Relaxed crystal structures

Ca2Mn(AsO4)2·2H2O (P21/c), relaxed in r2SCAN+U+rVV10:
{"group": "P2_1/c", "cell": {"a": 5.871, "b": 12.877, "c": 5.65, "beta": 108.22}, "sites": [["Ca", "4e", 0.4299, 0.1174, 0.7496], ["Mn", "2a", 0, 0, 0], ["H", "4e", 0.1062, 0.2113, 0.9911], ["H", "4e", 0.3143, 0.1565, 0.1921], ["As", "4e", 0.2249, 0.6226, 0.0778], ["O", "4e", 0.0491, 0.1739, 0.4962], ["O", "4e", 0.1966, 0.1431, 0.0263], ["O", "4e", 0.2461, 0.5336, 0.8617], ["O", "4e", 0.292, 0.557, 0.3528], ["O", "4e", 0.4452, 0.7083, 0.0796]]}

MnAsO4·H2O (C2/c), relaxed in r2SCAN+U+rVV10:
{"group": "C2/c", "cell": {"a": 6.965, "b": 7.867, "c": 8.026, "beta": 121.06}, "sites": [["Mn", "4b", 0, 0.5, 0], ["As", "4e", 0, 0.1781, 0.25], ["O", "8f", 0.2005, 0.057, 0.4263], ["O", "8f", 0.1206, 0.2983, 0.1537], ["O", "4e", 0, 0.6437, 0.25], ["H", "8f", 0.1332, 0.7185, 0.3007]]}

CaMn2O4 (Pbcm), relaxed in r2SCAN+U+rVV10:
{"group": "Pbcm", "cell": {"a": 3.143, "b": 9.949, "c": 9.674}, "sites": [["Ca", "4d", 0.6857, 0.3529, 0.25], ["Mn", "8e", 0.2042, 0.1128, 0.0684], ["O", "4c", 0.6011, 0.25, 0], ["O", "4d", 0.1936, 0.1849, 0.25], ["O", "8e", 0.2012, 0.4729, 0.1082]]}

CaMn2O4 (I41/a), relaxed in r2SCAN+U+rVV10:
{"group": "I4_1/a", "origin": 2, "cell": {"a": 5.773, "c": 9.626}, "sites": [["Ca", "4b", 0, 0.25, 0.625], ["Mn", "8c", 0, 0, 0], ["O", "16f", 0.2763, 0.1301, 0.0672]]}

CaMn2(OH)8 (I41/a), relaxed in r2SCAN+U+rVV10:
{"group": "I4_1/a", "origin": 2, "cell": {"a": 10.078, "c": 6.028}, "sites": [["Ca", "4b", 0, 0.25, 0.625], ["Mn", "8c", 0, 0, 0], ["O", "16f", 0.1221, 0.1475, 0.9607], ["O", "16f", 0.8869, 0.0692, 0.7723], ["H", "16f", 0.1988, 0.1176, 0.8776], ["H", "16f", 0.863, 0.9898, 0.6837]]}

Ca2MnO2(OH)3 (P-1), relaxed in r2SCAN+U+rVV10:
{"group": "P-1", "cell": {"a": 3.475, "b": 5.347, "c": 13.314, "alpha": 93.87, "beta": 88.11, "gamma": 102.4}, "sites": [["Mn", "1a", 0, 0, 0], ["Mn", "1e", 0.5, 0.5, 0], ["Ca", "2i", 0.913, 0.3914, 0.1991], ["Ca", "2i", 0.3111, 0.1224, 0.3967], ["O", "2i", 0.3823, 0.2193, 0.0857], ["O", "2i", 0.9252, 0.7023, 0.078], ["O", "2i", 0.4284, 0.4909, 0.3053], ["O", "2i", 0.7923, 0.0117, 0.283], ["O", "2i", 0.8321, 0.2303, 0.5052], ["H", "2i", 0.5432, 0.668, 0.3257], ["H", "2i", 0.7879, 0.9032, 0.2216], ["H", "2i", 0.8784, 0.3863, 0.5478]]}

Ca3MnO2(OH)5 (P-1), relaxed in r2SCAN+U+rVV10:
{"group": "P-1", "cell": {"a": 3.41, "b": 4.874, "c": 21.167, "alpha": 82.21, "beta": 86.05, "gamma": 90.96}, "sites": [["Mn", "1a", 0, 0, 0], ["Mn", "1e", 0.5, 0.5, 0], ["Ca", "2i", 0.9132, 0.2773, 0.1267], ["Ca", "2i", 0.3458, 0.1441, 0.2758], ["Ca", "2i", 0.7824, 0.0459, 0.4253], ["O", "2i", 0.4209, 0.153, 0.0529], ["O", "2i", 0.0329, 0.6496, 0.0473], ["O", "2i", 0.3969, 0.457, 0.1825], ["O", "2i", 0.8685, -0.048, 0.2194], ["O", "2i", 0.8273, 0.3474, 0.3287], ["O", "2i", 0.2998, 0.8391, 0.3725], ["O", "2i", 0.265, 0.2541, 0.4773], ["H", "2i", 0.3655, 0.6543, 0.1739], ["H", "2i", 0.8342, 0.755, 0.2197], ["H", "2i", 0.8367, 0.546, 0.3266], ["H", "2i", 0.3058, 0.6408, 0.3738], ["H", "2i", 0.265, 0.4523, 0.4762]]}

Ca2MnO2(OH)3 (P-1), relaxed in HSE06:
{"group": "P-1", "cell": {"a": 3.542, "b": 5.484, "c": 13.563, "alpha": 91.61, "beta": 89.95, "gamma": 105.83}, "sites": [["Mn", "1a", 0, 0, 0], ["Mn", "1e", 0.5, 0.5, 0], ["Ca", "2i", 0.9091, 0.3917, 0.1968], ["Ca", "2i", 0.307, 0.1301, 0.398], ["O", "2i", 0.3566, 0.2271, 0.0877], ["O", "2i", 0.9242, 0.7036, 0.076], ["O", "2i", 0.4496, 0.4903, 0.2999], ["O", "2i", 0.7643, 0.0257, 0.2897], ["O", "2i", 0.8474, 0.2286, 0.5046], ["H", "2i", 0.5418, 0.6609, 0.3264], ["H", "2i", 0.7346, 0.9074, 0.2348], ["H", "2i", 0.917, 0.3804, 0.5451]]}

Ca5Mn2O4(OH)8 (P-1), relaxed in r2SCAN+U+rVV10:
{"group": "P-1", "cell": {"a": 3.501, "b": 5.434, "c": 16.153, "alpha": 96.8, "beta": 95.17, "gamma": 103.78}, "sites": [["Mn", "1a", 0, 0, 0], ["Mn", "1e", 0.5, 0.5, 0], ["Ca", "2i", 0.0195, 0.4378, 0.1655], ["Ca", "2i", 0.5197, 0.213, 0.3304], ["Ca", "1b", 0, 0, 0.5], ["O", "2i", 0.4218, 0.2426, 0.0723], ["O", "2i", 0.9685, 0.7213, 0.0648], ["O", "2i", 0.5987, 0.5604, 0.2539], ["O", "2i", 0.9338, 0.0805, 0.2357], ["O", "2i", 0.1012, 0.338, 0.4212], ["O", "2i", 0.4146, 0.8726, 0.4075], ["H", "2i", 0.7219, 0.741, 0.2713], ["H", "2i", 0.8962, 0.9576, 0.1853], ["H", "2i", 0.1995, 0.5099, 0.4506], ["H", "2i", 0.352, 0.7182, 0.3676]]}

MnO(OH) (P21/c), relaxed in r2SCAN+U+rVV10:
{"group": "P2_1/c", "cell": {"a": 5.286, "b": 5.264, "c": 5.292, "beta": 114.01}, "sites": [["Mn", "4e", 0.7631, 0.0112, 0.7536], ["O", "4e", 0.3741, 0.1244, 0.6292], ["O", "4e", 0.8741, 0.1264, 0.1208], ["H", "4e", 0.2802, 0.0248, 0.7317]]}

Ca2MnO2(OH)3 (P-1), relaxed in r2SCAN+U+rVV10:
{"group": "P-1", "cell": {"a": 3.36, "b": 4.904, "c": 15.05, "alpha": 79.07, "beta": 84.65, "gamma": 91.21}, "sites": [["Mn", "1a", 0, 0, 0], ["Mn", "1e", 0.5, 0.5, 0], ["Ca", "2i", 0.8869, 0.2474, 0.1805], ["Ca", "2i", 0.2938, 0.074, 0.3933], ["O", "2i", 0.4107, 0.1414, 0.0755], ["O", "2i", 0.0222, 0.6389, 0.0676], ["O", "2i", 0.3623, 0.413, 0.2614], ["O", "2i", 0.8267, 0.8991, 0.3112], ["O", "2i", 0.7666, 0.2587, 0.4716], ["H", "2i", 0.3255, 0.6104, 0.2493], ["H", "2i", 0.7847, 0.7033, 0.3122], ["H", "2i", 0.7701, 0.4571, 0.4678]]}

Ca2MnO2(OH)3 (P-1), relaxed in r2SCAN+U+rVV10:
{"group": "P-1", "cell": {"a": 3.494, "b": 5.397, "c": 13.457, "alpha": 84.16, "beta": 84.48, "gamma": 103.32}, "sites": [["Mn", "2i", 0.2027, 0.2652, 0.003], ["Ca", "2i", 0.5493, 0.0359, 0.199], ["Ca", "2i", 0.858, 0.6755, 0.3977], ["O", "2i", 0.068, 0.9447, 0.0885], ["O", "2i", 0.654, 0.3986, 0.0731], ["O", "2i", 0.0243, 0.0859, 0.3063], ["O", "2i", 0.3839, 0.6211, 0.2848], ["O", "2i", 0.3349, 0.7267, 0.5066], ["H", "2i", 0.123, 0.2478, 0.3311], ["H", "2i", 0.3931, 0.5336, 0.2259], ["H", "2i", 0.3689, 0.8615, 0.5491]]}
